Relaxed surfaces of LaPd2Ge (Pnma)

Miller indices refer to the conventional cell with roughly a = 7.8 Å, b = 7.1 Å, c = 5.9 Å. A slab's termination, or an adsorbate's site, needn't be the most stable one. Unless it was free, the lattice is the bulk crystal's, which may come from another functional.

A (201) slab (12 Ge, 12 La and 24 Pd atoms), relaxed in RPBE:
48
Lattice="7.1091 0 0 0 14.2246 0 0 0 25.1007" pbc="T T F"
Pd 3.921 2.16 8.002
Pd 6.742 2.16 8.002
Ge 1.777 0.92 8.265
La 1.777 4.172 8.469
Pd 0.34 13.114 8.776
Pd 3.215 13.114 8.776
Ge 5.332 11.556 8.893
La 1.777 10.528 9.099
Ge 5.332 3.812 9.446
Ge 1.777 7.331 9.541
La 5.332 8.463 9.536
La 5.332 0.529 10.068
Pd 3.912 5.864 10.166
Pd 6.752 5.864 10.166
Pd 0.365 2.854 10.79
Pd 3.19 2.854 10.79
Pd 3.921 11.385 11.137
Pd 6.743 11.385 11.137
La 1.777 13.632 11.535
Pd 0.368 8.344 11.68
Pd 3.186 8.344 11.68
Ge 5.332 6.972 12.249
La 1.777 5.541 12.326
Ge 1.777 10.441 12.3
La 5.332 3.762 12.775
Ge 5.332 13.087 12.8
Ge 1.777 2.331 12.852
Pd 3.923 0.959 13.421
Pd 6.741 0.959 13.421
La 5.332 9.896 13.566
Pd 0.366 12.142 13.964
Pd 3.188 12.142 13.964
Pd 3.919 6.449 14.311
Pd 6.744 6.449 14.311
Pd 0.357 3.439 14.935
Pd 3.197 3.439 14.935
La 1.777 8.774 15.033
La 1.777 0.84 15.565
Ge 5.332 1.972 15.56
Ge 1.777 5.491 15.655
La 5.332 13 16.001
Ge 1.777 11.972 16.208
Pd 3.894 10.414 16.325
Pd 6.769 10.414 16.325
La 5.332 5.131 16.632
Ge 5.332 8.383 16.835
Pd 0.367 7.143 17.099
Pd 3.188 7.143 17.099

A (201) slab with H added as an adsorbate (12 Ge, 1 H, 12 La and 24 Pd atoms), relaxed in RPBE with the first 30 atoms held:
49
Lattice="7.1091 0 0 0 14.2246 0 0 0 25.1007" pbc="T T F"
Pd 3.921 2.16 6.752
Pd 6.742 2.16 6.752
Ge 1.777 0.92 7.015
La 1.777 4.172 7.219
Pd 0.34 13.114 7.526
Pd 3.215 13.114 7.526
Ge 5.332 11.556 7.643
La 1.777 10.528 7.849
Ge 5.332 3.812 8.196
Ge 1.777 7.331 8.291
La 5.332 8.463 8.286
La 5.332 0.529 8.818
Pd 3.912 5.864 8.916
Pd 6.752 5.864 8.916
Pd 0.365 2.854 9.54
Pd 3.19 2.854 9.54
Pd 3.921 11.385 9.887
Pd 6.743 11.385 9.887
La 1.777 13.632 10.285
Pd 0.368 8.344 10.43
Pd 3.186 8.344 10.43
Ge 5.332 6.972 10.999
La 1.777 5.541 11.076
Ge 1.777 10.441 11.05
La 5.332 3.762 11.525
Ge 1.777 2.331 11.602
Ge 5.332 13.087 11.55
Pd 3.923 0.959 12.171
Pd 6.741 0.959 12.171
La 5.332 9.896 12.316
Pd 0.37 12.145 12.717
Pd 3.186 12.145 12.719
Pd 3.936 6.557 13.144
Pd 6.726 6.558 13.143
Pd 0.351 3.439 13.7
Pd 3.203 3.441 13.699
La 1.779 8.796 13.788
La 1.78 0.821 14.307
Ge 5.331 1.923 14.308
Ge 1.776 5.514 14.289
La 5.336 12.959 14.769
Ge 1.775 11.948 14.981
Pd 3.901 10.364 15.061
Pd 6.762 10.36 15.061
Ge 5.33 8.2 15.219
La 5.332 5.058 15.408
Pd 0.405 7.093 15.893
Pd 3.149 7.089 15.895
H 1.775 7.053 17.026

A (201) slab with H added as an adsorbate (12 Ge, 1 H, 12 La and 24 Pd atoms), relaxed in RPBE with the first 30 atoms held:
49
Lattice="7.1091 0 0 0 14.2246 0 0 0 25.1007" pbc="T T F"
Pd 3.921 2.16 6.752
Pd 6.742 2.16 6.752
Ge 1.777 0.92 7.015
La 1.777 4.172 7.219
Pd 0.34 13.114 7.526
Pd 3.215 13.114 7.526
Ge 5.332 11.556 7.643
La 1.777 10.528 7.849
Ge 5.332 3.812 8.196
Ge 1.777 7.331 8.291
La 5.332 8.463 8.286
La 5.332 0.529 8.818
Pd 3.912 5.864 8.916
Pd 6.752 5.864 8.916
Pd 0.365 2.854 9.54
Pd 3.19 2.854 9.54
Pd 3.921 11.385 9.887
Pd 6.743 11.385 9.887
La 1.777 13.632 10.285
Pd 0.368 8.344 10.43
Pd 3.186 8.344 10.43
Ge 5.332 6.972 10.999
La 1.777 5.541 11.076
Ge 1.777 10.441 11.05
La 5.332 3.762 11.525
Ge 1.777 2.331 11.602
Ge 5.332 13.087 11.55
Pd 3.923 0.959 12.171
Pd 6.741 0.959 12.171
La 5.332 9.896 12.316
Pd 0.391 12.147 12.643
Pd 3.203 12.287 12.831
Pd 6.759 6.439 13.018
Pd 3.942 6.505 13.122
Pd 0.34 3.377 13.714
Pd 3.179 3.498 13.653
La 1.864 8.711 13.794
La 1.91 0.828 14.29
Ge 5.276 1.974 14.321
Ge 1.691 5.468 14.409
La 5.557 13.043 14.759
Ge 1.6 11.759 14.878
Pd 6.686 10.213 15.06
Pd 3.869 10.604 15.132
La 5.336 5.136 15.377
Ge 5.015 8.335 15.423
H 1.106 13.168 15.716
Pd 0.178 7.267 15.756
Pd 2.979 6.996 15.968
